Relaxed structures from a DFT study of interstitial H at the coincidence interface of Al3Sc(111) with O-terminated α-quartz SiO2(0001)

They can include metastable forms and reference structures, such as a clean host or a free molecule. Learned potentials proposed many of the starting structures, and made any amorphous part.

A slab (Al60HO48Sc20Si20, net moment 0.6 μB), relaxed in r2SCAN with the first 24 atoms held:
149
Lattice="8.6688 5.0049 0 -8.6688 5.0049 0 0 0 38.53" pbc="T T F"
Si -1.861 3.516 15.063
Si -6.321 6.066 15.087
Si 2.376 6.011 15.206
Si -1.43 8.113 15.268
O 2.099 2.583 15.479
O -2.145 4.993 15.578
O 1.904 7.372 15.944
O 7.324 4.431 16.205
O -1.459 2.54 16.318
O -6.461 5.19 16.513
O -0.917 7.055 16.489
O 2.559 5.065 16.567
Al 2.22 3.282 17.142
Al -2.137 5.674 17.226
Al 2.312 8.431 17.369
Sc 6.624 5.895 17.591
Al -0.446 3.307 17.721
Sc 0.767 5.935 17.681
Al -0.732 8.459 17.805
Al 0.95 0.931 17.948
Al -3.807 3.241 17.94
Al 5.022 3.236 17.925
Al 3.835 5.717 17.895
Sc -4.898 5.806 17.953
H 0.705 5.096 6.194
O 5.6 6.544 6.594
O -3.506 6.877 6.57
O 0.23 4.414 6.671
O 1.041 9.036 6.717
O 3.012 3.139 7.513
O 6.413 5.564 7.586
O 1.726 7.941 7.683
Si -4.344 7.143 7.877
O 1.762 2.591 8.061
Si 0.696 3.872 8.094
Si 5.187 6.469 8.157
Si 0.629 8.985 8.282
O 3.825 5.796 8.623
O -4.989 5.864 8.659
O -0.79 8.436 8.75
O -0.566 3.231 8.867
O 1.321 5.035 9.037
O -3.413 7.888 9.013
O -3.135 2.663 9.171
O -7.515 5.095 9.322
Si 2.67 5.555 9.715
Si -2.059 8.309 9.734
Si -6.054 5.626 9.822
Si -1.785 3.183 9.897
O 2.298 6.957 10.443
O -2.105 4.63 10.536
O 6.349 4.74 10.469
O 2.439 1.912 10.791
O -5.456 4.447 10.775
O 3.21 4.491 10.826
O -1.652 7.232 10.884
O -1.429 2.147 11.105
Si 2.849 8.063 11.468
Si 6.981 5.654 11.637
Si -1.723 5.789 11.58
Si 2.826 3.183 11.688
O 8.365 4.979 12.117
O -0.287 5.442 12.248
O 4.173 7.481 12.184
O 1.538 3.538 12.595
O 1.723 8.299 12.613
O 4.065 2.827 12.685
O -2.838 5.85 12.767
O 5.967 5.717 12.924
Si 0.582 9.244 13.225
Si 0.434 4.454 13.295
Si 4.849 6.763 13.441
Si -3.778 6.822 13.637
O -0.649 3.487 13.999
O -7.42 5.403 14.13
O -0.359 8.247 14.096
O 3.718 5.997 14.341
O -3.183 2.864 14.414
O 1.118 5.396 14.438
O -4.816 5.901 14.504
O -2.871 7.714 14.682
Sc -2.069 4.223 19.995
Al 2.33 6.654 20.022
Sc 0.826 9.113 20.046
Al -0.65 1.692 20.105
Al 0.844 4.216 20.102
Al 6.563 4.192 20.079
Al -0.626 6.667 20.102
Al 2.265 1.636 20.179
Al -4.955 4.17 20.239
Al -3.532 6.698 20.223
Al 5.188 6.651 20.173
Sc 3.682 4.128 20.252
Al -2.069 2.507 22.466
Sc 0.821 2.508 22.484
Al 3.711 2.48 22.539
Al -6.419 4.991 22.503
Al -3.508 4.983 22.506
Al -0.634 5.007 22.459
Al 2.239 5.01 22.502
Al 5.154 5.01 22.532
Al 8.045 5.012 22.474
Sc -2.064 7.524 22.487
Al 0.813 7.501 22.473
Sc 3.694 7.483 22.51
Al 0.812 0.84 24.848
Sc 0.812 5.846 24.849
Al -0.625 8.346 24.85
Al -3.523 3.337 24.856
Al -0.629 3.34 24.851
Al 2.249 3.338 24.87
Al 5.154 3.336 24.866
Sc -4.97 5.834 24.871
Al -2.074 5.849 24.855
Al 3.7 5.841 24.875
Sc 6.595 5.843 24.854
Al 2.253 8.338 24.865
Al -0.636 1.678 27.219
Al 2.256 1.672 27.232
Al -4.972 4.175 27.229
Sc -2.08 4.175 27.187
Al 0.802 4.186 27.244
Sc 3.693 4.172 27.231
Al 6.592 4.177 27.219
Al -3.521 6.678 27.218
Al -0.63 6.67 27.239
Al 2.244 6.669 27.249
Al 5.143 6.675 27.227
Sc 0.811 9.179 27.219
Sc 0.811 2.468 29.589
Al 3.702 2.514 29.591
Al -2.055 2.559 29.569
Al -6.434 4.95 29.625
Al -3.474 5.007 29.571
Al 5.078 5.025 29.625
Al 8.039 5.014 29.587
Sc -2.117 7.544 29.583
Sc 3.718 7.526 29.602
Al -0.622 5.02 29.67
Al 2.181 5.008 29.723
Al 0.768 7.461 29.722
Al 2.403 3.298 31.938
Sc -4.876 5.787 31.87
Sc 6.578 5.955 31.868
Al -0.6 8.503 31.929
Al 0.891 0.734 32.028
Al 5.088 3.473 32.03
Al 3.594 5.776 31.955
Al 2.138 8.305 31.951

A slab (Al60HO48Sc20Si20, net moment 0.6 μB), relaxed in r2SCAN with the first 24 atoms held:
149
Lattice="8.6688 5.0049 0 -8.6688 5.0049 0 0 0 38.53" pbc="T T F"
Si -1.861 3.516 15.063
Si -6.321 6.066 15.087
Si 2.376 6.011 15.206
Si -1.43 8.113 15.268
O 2.099 2.583 15.479
O -2.145 4.993 15.578
O 1.904 7.372 15.944
O 7.324 4.431 16.205
O -1.459 2.54 16.318
O -6.461 5.19 16.513
O -0.917 7.055 16.489
O 2.559 5.065 16.567
Al 2.22 3.282 17.142
Al -2.137 5.674 17.226
Al 2.312 8.431 17.369
Sc 6.624 5.895 17.591
Al -0.446 3.307 17.721
Sc 0.767 5.935 17.681
Al -0.732 8.459 17.805
Al 0.95 0.931 17.948
Al -3.807 3.241 17.94
Al 5.022 3.236 17.925
Al 3.835 5.717 17.895
Sc -4.898 5.806 17.953
H -0.084 4.052 5.98
O 5.615 6.612 6.598
O -3.518 6.823 6.568
O 0.33 4.538 6.696
O 1.085 9.089 6.74
O 3.017 3.13 7.513
O 6.417 5.602 7.566
O 1.787 8.007 7.711
Si -4.344 7.128 7.875
O 1.756 2.582 8.036
Si 0.698 3.87 8.095
Si 5.183 6.486 8.154
Si 0.646 9.008 8.295
O 3.827 5.797 8.609
O -4.991 5.863 8.678
O -0.777 8.445 8.739
O -0.564 3.223 8.875
O 1.319 5.029 9.036
O -3.399 7.891 8.987
O -3.137 2.663 9.188
O -7.528 5.118 9.354
Si 2.67 5.561 9.702
Si -2.049 8.31 9.718
Si -6.059 5.635 9.841
Si -1.783 3.178 9.909
O 2.302 6.966 10.428
O -2.1 4.627 10.543
O 6.355 4.738 10.459
O 2.442 1.929 10.797
O -5.463 4.457 10.796
O 3.213 4.505 10.821
O -1.648 7.23 10.867
O -1.426 2.142 11.115
Si 2.847 8.061 11.468
Si 6.981 5.646 11.636
Si -1.722 5.795 11.578
Si 2.829 3.201 11.69
O 8.363 4.971 12.12
O 4.171 7.475 12.183
O -0.289 5.454 12.254
O 1.54 3.556 12.596
O 1.719 8.286 12.614
O 4.066 2.845 12.69
O -2.841 5.864 12.761
O 5.963 5.707 12.92
Si 0.584 9.237 13.226
Si 0.431 4.462 13.298
Si 4.849 6.758 13.438
Si -3.78 6.831 13.635
O -0.649 3.49 13.998
O -7.416 5.398 14.129
O -0.358 8.243 14.097
O 3.718 5.995 14.341
O -3.179 2.859 14.409
O 1.113 5.4 14.445
O -4.817 5.906 14.5
O -2.873 7.717 14.685
Sc -2.069 4.223 19.995
Al 2.33 6.654 20.022
Sc 0.826 9.113 20.046
Al -0.65 1.692 20.105
Al 0.844 4.216 20.102
Al 6.563 4.192 20.079
Al -0.626 6.667 20.102
Al 2.266 1.636 20.179
Al -4.955 4.17 20.239
Al -3.532 6.698 20.223
Al 5.188 6.651 20.173
Sc 3.682 4.128 20.252
Al -2.069 2.507 22.466
Sc 0.821 2.508 22.484
Al 3.711 2.48 22.54
Al -6.419 4.99 22.503
Al -3.508 4.983 22.506
Al -0.634 5.007 22.459
Al 2.239 5.01 22.502
Al 5.154 5.009 22.532
Al 8.045 5.012 22.474
Sc -2.064 7.524 22.487
Al 0.813 7.501 22.473
Sc 3.694 7.483 22.51
Al 0.812 0.84 24.848
Sc 0.812 5.846 24.849
Al -0.625 8.346 24.85
Al -3.523 3.337 24.856
Al -0.628 3.34 24.851
Al 2.249 3.338 24.87
Al 5.154 3.336 24.866
Sc -4.97 5.834 24.871
Al -2.074 5.849 24.855
Al 3.7 5.841 24.875
Sc 6.595 5.843 24.854
Al 2.253 8.338 24.865
Al -0.636 1.678 27.219
Al 2.256 1.672 27.232
Al -4.972 4.175 27.229
Sc -2.08 4.175 27.187
Al 0.802 4.186 27.244
Sc 3.694 4.172 27.231
Al 6.592 4.177 27.219
Al -3.521 6.678 27.218
Al -0.63 6.67 27.24
Al 2.244 6.669 27.25
Al 5.143 6.674 27.227
Sc 0.811 9.179 27.22
Sc 0.811 2.468 29.589
Al 3.702 2.514 29.591
Al -2.055 2.559 29.569
Al -6.434 4.95 29.625
Al -3.474 5.007 29.571
Al 5.078 5.025 29.625
Al 8.039 5.014 29.587
Sc -2.117 7.543 29.583
Sc 3.719 7.526 29.602
Al -0.622 5.019 29.67
Al 2.181 5.008 29.723
Al 0.768 7.461 29.722
Al 2.403 3.298 31.938
Sc -4.876 5.787 31.871
Sc 6.578 5.955 31.868
Al -0.6 8.503 31.929
Al 0.891 0.734 32.028
Al 5.088 3.473 32.03
Al 3.594 5.776 31.955
Al 2.139 8.305 31.951

A slab (Al60HO48Sc20Si20, net moment 1.6 μB), relaxed in r2SCAN with the first 24 atoms held:
149
Lattice="8.6688 5.0049 0 -8.6688 5.0049 0 0 0 38.53" pbc="T T F"
Si -1.861 3.516 15.063
Si -6.321 6.066 15.087
Si 2.376 6.011 15.206
Si -1.43 8.113 15.268
O 2.099 2.583 15.479
O -2.145 4.993 15.578
O 1.904 7.372 15.944
O 7.324 4.431 16.205
O -1.459 2.54 16.318
O -6.461 5.19 16.513
O -0.917 7.055 16.489
O 2.559 5.065 16.567
Al 2.22 3.282 17.142
Al -2.137 5.674 17.226
Al 2.312 8.431 17.369
Sc 6.624 5.895 17.591
Al -0.446 3.307 17.721
Sc 0.767 5.935 17.681
Al -0.732 8.459 17.805
Al 0.95 0.931 17.948
Al -3.807 3.241 17.94
Al 5.022 3.236 17.925
Al 3.835 5.717 17.895
Sc -4.898 5.806 17.953
O -3.625 6.891 6.498
O 5.613 6.522 6.591
O 0.316 4.586 6.687
O 1.129 9.075 6.746
O 3.016 3.187 7.561
O 6.41 5.558 7.61
O 1.834 8.017 7.742
Si -4.37 7.159 7.884
O 1.748 2.62 8.003
Si 0.679 3.915 8.087
Si 5.178 6.475 8.148
Si 0.674 9.012 8.296
O 3.817 5.804 8.624
O -4.994 5.879 8.665
O -0.739 8.431 8.749
O -0.55 3.214 8.884
O -3.35 7.868 8.943
O 1.305 5.028 9.095
O -3.14 2.675 9.156
O -7.523 5.138 9.35
Si 2.667 5.577 9.721
Si -2.021 8.301 9.711
Si -6.056 5.649 9.839
Si -1.786 3.174 9.891
O 2.303 6.987 10.438
O -2.106 4.62 10.539
O 6.357 4.719 10.455
O 2.458 1.957 10.777
O -5.457 4.479 10.799
O 3.226 4.53 10.846
O -1.648 7.219 10.864
O -1.451 2.135 11.103
Si 2.853 8.082 11.473
Si 6.971 5.641 11.628
Si -1.724 5.784 11.574
Si 2.835 3.216 11.694
O 8.357 4.976 12.12
O 4.175 7.495 12.188
O -0.291 5.448 12.254
O 1.541 3.552 12.599
O 1.724 8.306 12.619
O 4.067 2.842 12.694
O -2.841 5.86 12.759
O 5.951 5.702 12.912
Si 0.579 9.247 13.227
Si 0.431 4.46 13.298
Si 4.848 6.76 13.435
Si -3.779 6.827 13.635
O -0.648 3.488 14.001
O -7.425 5.407 14.133
O -0.359 8.246 14.097
O 3.714 5.998 14.337
O -3.177 2.853 14.413
O 1.112 5.399 14.446
O -4.817 5.903 14.5
O -2.872 7.712 14.687
Sc -2.07 4.223 19.998
Al 2.33 6.654 20.023
Sc 0.826 9.113 20.045
Al -0.651 1.692 20.105
Al 0.844 4.216 20.101
Al 6.563 4.193 20.079
Al -0.626 6.666 20.101
Al 2.265 1.637 20.18
Al -4.955 4.168 20.239
Al -3.532 6.698 20.223
Al 5.187 6.651 20.174
Sc 3.681 4.128 20.253
Al -2.069 2.509 22.466
Sc 0.82 2.509 22.486
Al 3.711 2.48 22.541
Al -6.419 4.99 22.502
Al -3.508 4.982 22.507
Al -0.634 5.007 22.46
Al 2.237 5.011 22.502
Al 5.154 5.01 22.529
Al 8.045 5.012 22.471
Sc -2.064 7.523 22.485
Al 0.813 7.5 22.474
Sc 3.694 7.482 22.514
Al 0.813 0.838 24.841
Sc 6.595 5.843 24.847
Al -0.628 8.345 24.845
Al -3.524 3.335 24.861
Al -0.628 3.339 24.855
Al 2.249 3.339 24.873
Al 5.154 3.338 24.863
Sc -4.971 5.828 24.873
Al -2.071 5.847 24.852
Sc 0.814 5.847 24.853
Al 3.701 5.841 24.882
Al 2.256 8.334 24.866
Al -0.633 1.675 27.208
Al 2.25 1.671 27.23
Al -4.977 4.17 27.246
Sc -2.084 4.173 27.2
Sc 3.693 4.169 27.237
Al 6.591 4.191 27.215
Al -3.505 6.702 27.183
Al -0.624 6.671 27.239
Al 5.131 6.675 27.23
Sc 0.803 9.177 27.203
Al 0.806 4.196 27.254
Al 2.258 6.68 27.275
Al -2.011 2.492 29.516
Al -3.433 5.07 29.503
Sc 0.815 2.475 29.585
Al 3.699 2.489 29.581
Al -6.486 4.958 29.597
Al 5.055 5.017 29.637
Al 8.05 5.008 29.582
Sc -2.112 7.556 29.57
Al -0.616 5.027 29.673
Al 2.192 5.015 29.74
Al 0.776 7.462 29.712
Sc 3.767 7.577 29.688
H -3.89 4.132 30.912
Sc -4.873 5.711 31.805
Al 2.414 3.258 31.925
Sc 6.573 5.93 31.859
Al -0.602 8.491 31.921
Al 0.886 0.737 32.026
Al 5.091 3.429 32.034
Al 3.612 5.74 31.995
Al 2.095 8.291 31.972

A slab (Al60HO48Sc20Si20, net moment 1.6 μB), relaxed in r2SCAN with the first 24 atoms held:
149
Lattice="8.6688 5.0049 0 -8.6688 5.0049 0 0 0 38.53" pbc="T T F"
Si -1.861 3.516 15.063
Si -6.321 6.066 15.087
Si 2.376 6.011 15.206
Si -1.43 8.113 15.268
O 2.099 2.583 15.479
O -2.145 4.993 15.578
O 1.904 7.372 15.944
O 7.324 4.431 16.205
O -1.459 2.54 16.318
O -6.461 5.19 16.513
O -0.917 7.055 16.489
O 2.559 5.065 16.567
Al 2.22 3.282 17.142
Al -2.137 5.674 17.226
Al 2.312 8.431 17.369
Sc 6.624 5.895 17.591
Al -0.446 3.307 17.721
Sc 0.767 5.935 17.681
Al -0.732 8.459 17.805
Al 0.95 0.931 17.948
Al -3.807 3.241 17.94
Al 5.022 3.236 17.925
Al 3.835 5.717 17.895
Sc -4.898 5.806 17.953
O -3.623 6.888 6.498
O 5.614 6.519 6.591
O 0.316 4.587 6.69
O 1.131 9.072 6.747
O 3.017 3.186 7.557
O 6.412 5.555 7.61
O 1.836 8.015 7.744
Si -4.369 7.159 7.884
O 1.75 2.62 8.003
Si 0.68 3.915 8.088
Si 5.18 6.472 8.149
Si 0.676 9.01 8.297
O 3.82 5.802 8.626
O -4.992 5.88 8.666
O -0.737 8.429 8.751
O -0.547 3.213 8.887
O -3.349 7.87 8.941
O 1.306 5.027 9.096
O -3.137 2.673 9.155
O -7.521 5.137 9.35
Si 2.668 5.577 9.722
Si -2.021 8.302 9.711
Si -6.054 5.649 9.84
Si -1.785 3.174 9.891
O 2.304 6.989 10.437
O -2.106 4.621 10.538
O 6.357 4.721 10.455
O 2.458 1.958 10.776
O -5.455 4.48 10.801
O 3.227 4.532 10.848
O -1.651 7.22 10.865
O -1.452 2.137 11.105
Si 2.853 8.083 11.474
Si 6.971 5.641 11.629
Si -1.724 5.784 11.574
Si 2.835 3.216 11.694
O 8.357 4.977 12.12
O 4.175 7.495 12.188
O -0.29 5.448 12.252
O 1.542 3.551 12.601
O 1.724 8.307 12.619
O 4.068 2.841 12.693
O -2.841 5.859 12.76
O 5.95 5.701 12.912
Si 0.579 9.247 13.227
Si 0.432 4.46 13.298
Si 4.848 6.76 13.435
Si -3.778 6.826 13.635
O -0.648 3.489 14.001
O -7.425 5.407 14.133
O -0.359 8.246 14.097
O 3.715 5.997 14.338
O -3.177 2.853 14.413
O 1.112 5.4 14.445
O -4.818 5.902 14.5
O -2.872 7.712 14.687
Sc -2.069 4.223 19.996
Al 2.331 6.655 20.021
Sc 0.826 9.114 20.048
Al -0.65 1.692 20.104
Al 0.844 4.216 20.101
Al 6.564 4.191 20.079
Al -0.626 6.667 20.102
Al 2.267 1.636 20.179
Al -4.954 4.17 20.238
Al -3.532 6.697 20.224
Al 5.188 6.651 20.173
Sc 3.683 4.129 20.253
Al -2.069 2.507 22.467
Sc 0.821 2.507 22.481
Al 3.712 2.481 22.541
Al -6.418 4.99 22.504
Al -3.508 4.983 22.507
Al -0.633 5.007 22.458
Al 2.24 5.01 22.5
Al 5.155 5.009 22.532
Al 8.046 5.012 22.477
Sc -2.062 7.524 22.489
Al 0.814 7.502 22.474
Sc 3.694 7.482 22.509
Al 0.812 0.837 24.846
Al -0.631 3.341 24.845
Sc 0.812 5.846 24.844
Al -3.525 3.335 24.857
Al 2.251 3.338 24.866
Al 5.155 3.335 24.868
Sc -4.966 5.834 24.874
Al -2.073 5.848 24.856
Al 3.699 5.84 24.872
Sc 6.595 5.839 24.856
Al -0.624 8.344 24.857
Al 2.255 8.339 24.868
Al -0.642 1.678 27.206
Al 2.26 1.673 27.223
Al -4.971 4.178 27.234
Sc -2.084 4.174 27.187
Al 0.797 4.195 27.227
Sc 3.694 4.167 27.229
Al 6.591 4.17 27.223
Al -3.513 6.675 27.23
Al -0.627 6.671 27.249
Al 2.248 6.671 27.235
Al 5.138 6.674 27.224
Sc 0.815 9.183 27.234
Sc 0.796 2.492 29.529
Al 3.698 2.495 29.603
Al -2.075 2.562 29.56
Al -3.483 5.013 29.602
Al 5.067 5.013 29.626
Al 8.016 5.043 29.589
Sc -2.102 7.546 29.612
Sc 3.708 7.519 29.589
Al -6.451 4.947 29.659
Al -0.629 5.018 29.666
Al 2.174 5.009 29.696
Al 0.773 7.448 29.702
Al 0.775 0.857 31.922
Al 2.355 3.314 31.902
Sc -4.951 5.774 31.921
Al 3.552 5.779 31.925
Sc 6.519 5.965 31.873
Al 5.055 3.476 32.017
Al 2.179 8.309 31.99
Al -0.555 8.551 31.972
H -5.503 4.212 33.057

A slab (Al60HO48Sc20Si20, net moment 0.6 μB), relaxed in r2SCAN with the first 24 atoms held:
149
Lattice="8.6688 5.0049 0 -8.6688 5.0049 0 0 0 38.53" pbc="T T F"
Si -1.861 3.516 15.063
Si -6.321 6.066 15.087
Si 2.376 6.011 15.206
Si -1.43 8.113 15.268
O 2.099 2.583 15.479
O -2.145 4.993 15.578
O 1.904 7.372 15.944
O 7.324 4.431 16.205
O -1.459 2.54 16.318
O -6.461 5.19 16.513
O -0.917 7.055 16.489
O 2.559 5.065 16.567
Al 2.22 3.282 17.142
Al -2.137 5.674 17.226
Al 2.312 8.431 17.369
Sc 6.624 5.895 17.591
Al -0.446 3.307 17.721
Sc 0.767 5.935 17.681
Al -0.732 8.459 17.805
Al 0.95 0.931 17.948
Al -3.807 3.241 17.94
Al 5.022 3.236 17.925
Al 3.835 5.717 17.895
Sc -4.898 5.806 17.953
H -3.925 6.517 5.789
O 5.559 6.554 6.573
O -3.512 6.796 6.607
O 0.306 4.534 6.668
O 1.121 9.144 6.737
O 6.375 5.562 7.546
O 3.039 3.187 7.563
O 1.831 8.056 7.696
Si -4.368 7.156 7.906
O 1.762 2.616 8.009
Si 0.683 3.911 8.068
Si 5.171 6.481 8.144
Si 0.675 9.033 8.289
O 3.815 5.815 8.629
O -4.987 5.87 8.671
O -0.741 8.451 8.729
O -0.526 3.2 8.904
O -3.347 7.889 8.933
O 1.304 5.025 9.09
O -3.119 2.668 9.153
O -7.517 5.139 9.36
Si 2.658 5.578 9.72
Si -2.016 8.31 9.703
Si -1.769 3.173 9.895
Si -6.051 5.651 9.851
O 6.365 4.727 10.449
O 2.295 6.995 10.431
O -2.103 4.621 10.535
O 2.473 1.961 10.781
O -5.453 4.478 10.806
O 3.226 4.54 10.85
O -1.642 7.22 10.846
O -1.452 2.14 11.117
Si 2.851 8.079 11.474
Si 6.973 5.642 11.632
Si -1.723 5.788 11.566
Si 2.836 3.225 11.697
O 8.358 4.974 12.12
O 4.173 7.485 12.184
O -0.294 5.455 12.254
O 1.536 3.554 12.594
O 1.725 8.305 12.621
O 4.066 2.856 12.7
O -2.845 5.873 12.746
O 5.95 5.694 12.913
Si 0.58 9.245 13.229
Si 0.429 4.463 13.297
Si 4.848 6.756 13.434
Si -3.78 6.833 13.633
O -0.648 3.491 13.999
O -7.426 5.407 14.133
O -0.359 8.245 14.096
O 3.715 5.997 14.338
O -3.175 2.853 14.408
O 1.113 5.401 14.443
O -4.819 5.904 14.494
O -2.871 7.712 14.687
Sc -2.069 4.223 19.995
Al 2.33 6.654 20.022
Sc 0.826 9.113 20.046
Al -0.65 1.692 20.105
Al 0.844 4.216 20.102
Al 6.563 4.192 20.079
Al -0.626 6.667 20.102
Al 2.266 1.636 20.179
Al -4.955 4.17 20.239
Al -3.532 6.698 20.223
Al 5.188 6.651 20.173
Sc 3.682 4.128 20.252
Al -2.069 2.507 22.466
Sc 0.821 2.508 22.484
Al 3.711 2.48 22.539
Al -6.419 4.991 22.503
Al -3.508 4.983 22.506
Al -0.634 5.007 22.459
Al 2.239 5.01 22.502
Al 5.154 5.01 22.532
Al 8.045 5.012 22.474
Sc -2.064 7.524 22.487
Al 0.813 7.501 22.473
Sc 3.694 7.483 22.51
Al 0.812 0.84 24.848
Sc 0.812 5.846 24.849
Al -0.625 8.346 24.85
Al -3.523 3.337 24.856
Al -0.628 3.34 24.851
Al 2.249 3.338 24.87
Al 5.154 3.336 24.866
Sc -4.97 5.834 24.871
Al -2.074 5.849 24.855
Al 3.7 5.841 24.875
Sc 6.595 5.843 24.854
Al 2.253 8.338 24.865
Al -0.636 1.678 27.219
Al 2.256 1.672 27.232
Al -4.972 4.175 27.229
Sc -2.08 4.175 27.187
Al 0.802 4.186 27.244
Sc 3.694 4.172 27.231
Al 6.593 4.177 27.219
Al -3.521 6.678 27.218
Al -0.63 6.67 27.239
Al 2.244 6.669 27.249
Al 5.143 6.675 27.227
Sc 0.811 9.179 27.219
Sc 0.811 2.468 29.589
Al 3.702 2.514 29.591
Al -2.055 2.559 29.569
Al -6.434 4.95 29.625
Al -3.474 5.007 29.571
Al 5.078 5.025 29.625
Al 8.039 5.014 29.587
Sc -2.117 7.544 29.583
Sc 3.719 7.526 29.602
Al -0.622 5.02 29.67
Al 2.181 5.008 29.723
Al 0.768 7.461 29.722
Al 2.403 3.298 31.938
Sc -4.876 5.787 31.87
Sc 6.578 5.955 31.868
Al -0.6 8.503 31.929
Al 0.892 0.734 32.028
Al 5.088 3.473 32.03
Al 3.594 5.776 31.955
Al 2.138 8.305 31.951

A slab (Al60HO48Sc20Si20, net moment 1.6 μB), relaxed in r2SCAN with the first 24 atoms held:
149
Lattice="8.6688 5.0049 0 -8.6688 5.0049 0 0 0 38.53" pbc="T T F"
Si -1.861 3.516 15.063
Si -6.321 6.066 15.087
Si 2.376 6.011 15.206
Si -1.43 8.113 15.268
O 2.099 2.583 15.479
O -2.145 4.993 15.578
O 1.904 7.372 15.944
O 7.324 4.431 16.205
O -1.459 2.54 16.318
O -6.461 5.19 16.513
O -0.917 7.055 16.489
O 2.559 5.065 16.567
Al 2.22 3.282 17.142
Al -2.137 5.674 17.226
Al 2.312 8.431 17.369
Sc 6.624 5.895 17.591
Al -0.446 3.307 17.721
Sc 0.767 5.935 17.681
Al -0.732 8.459 17.805
Al 0.95 0.931 17.948
Al -3.807 3.241 17.94
Al 5.022 3.236 17.925
Al 3.835 5.717 17.895
Sc -4.898 5.806 17.953
O -3.625 6.89 6.498
O 5.611 6.521 6.591
O 0.321 4.593 6.69
O 1.132 9.073 6.748
O 3.015 3.187 7.559
O 6.407 5.555 7.609
O 1.835 8.015 7.745
Si -4.371 7.159 7.884
O 1.747 2.62 8.001
Si 0.679 3.916 8.088
Si 5.176 6.472 8.149
Si 0.674 9.011 8.297
O 3.815 5.802 8.625
O -4.995 5.879 8.665
O -0.739 8.431 8.749
O -0.553 3.214 8.881
O -3.351 7.869 8.942
O 1.304 5.025 9.101
O -3.14 2.672 9.157
O -7.523 5.138 9.351
Si 2.666 5.577 9.724
Si -2.022 8.301 9.71
Si -6.056 5.65 9.84
Si -1.787 3.174 9.889
O 2.302 6.989 10.438
O -2.107 4.619 10.538
O 6.357 4.719 10.455
O 2.458 1.958 10.776
O -5.456 4.48 10.8
O 3.227 4.532 10.849
O -1.649 7.219 10.863
O -1.45 2.136 11.102
Si 2.853 8.083 11.474
Si 6.972 5.642 11.628
Si -1.724 5.783 11.573
Si 2.836 3.216 11.694
O 8.357 4.977 12.12
O 4.175 7.495 12.188
O -0.29 5.446 12.251
O 1.543 3.551 12.601
O 1.724 8.308 12.62
O 4.069 2.841 12.692
O -2.839 5.859 12.76
O 5.951 5.702 12.911
Si 0.579 9.247 13.228
Si 0.432 4.46 13.298
Si 4.848 6.76 13.435
Si -3.778 6.826 13.635
O -0.647 3.489 14.001
O -7.426 5.407 14.134
O -0.359 8.246 14.096
O 3.715 5.997 14.338
O -3.177 2.854 14.412
O 1.113 5.401 14.445
O -4.818 5.902 14.499
O -2.872 7.712 14.688
Sc -2.069 4.225 19.996
Al 2.331 6.656 20.022
Sc 0.825 9.114 20.047
Al -0.65 1.693 20.104
Al 0.844 4.218 20.101
Al 6.563 4.193 20.078
Al -0.626 6.668 20.102
Al 2.266 1.638 20.178
Al -4.955 4.171 20.239
Al -3.532 6.699 20.223
Al 5.187 6.652 20.173
Sc 3.682 4.129 20.253
Al -2.069 2.511 22.465
Sc 0.82 2.51 22.481
Al 3.711 2.482 22.539
Al -6.42 4.992 22.503
Al -3.508 4.985 22.507
Al -0.635 5.009 22.459
Al 2.238 5.012 22.501
Al 5.155 5.011 22.531
Al 8.045 5.014 22.473
Sc -2.064 7.525 22.486
Al 0.813 7.504 22.475
Sc 3.695 7.485 22.511
Al 0.812 0.841 24.846
Al -0.632 3.344 24.848
Sc 6.595 5.847 24.849
Al -0.625 8.35 24.848
Al -3.523 3.341 24.857
Al 2.25 3.341 24.867
Al 5.154 3.339 24.867
Sc -4.968 5.836 24.872
Sc 0.813 5.85 24.85
Al 3.702 5.845 24.877
Al -2.074 5.852 24.857
Al 2.255 8.342 24.866
Al -0.647 1.678 27.208
Al 2.257 1.673 27.222
Al -4.97 4.179 27.237
Sc -2.084 4.181 27.195
Al 0.798 4.194 27.232
Sc 3.693 4.172 27.233
Al 6.593 4.178 27.205
Al -3.525 6.68 27.224
Al -0.636 6.678 27.234
Al 2.247 6.679 27.248
Al 5.143 6.679 27.231
Sc 0.813 9.182 27.222
Sc 0.787 2.478 29.534
Al 3.695 2.533 29.619
Al -2.065 2.562 29.576
Al -6.418 4.973 29.635
Al -3.487 5.021 29.604
Al 5.093 5.038 29.594
Al 8.038 5.019 29.586
Sc 3.718 7.525 29.616
Sc -2.114 7.563 29.571
Al -0.64 5.038 29.669
Al 2.154 5.022 29.698
Al 0.77 7.468 29.726
Al 2.256 3.349 31.836
Sc -4.901 5.871 31.926
Sc 6.556 5.909 31.862
Al 2.135 8.316 31.944
Al -0.597 8.51 31.925
Al 0.869 0.758 31.989
Al 3.576 5.742 31.975
Al 5.064 3.444 32.052
H -3.759 7.082 33.063
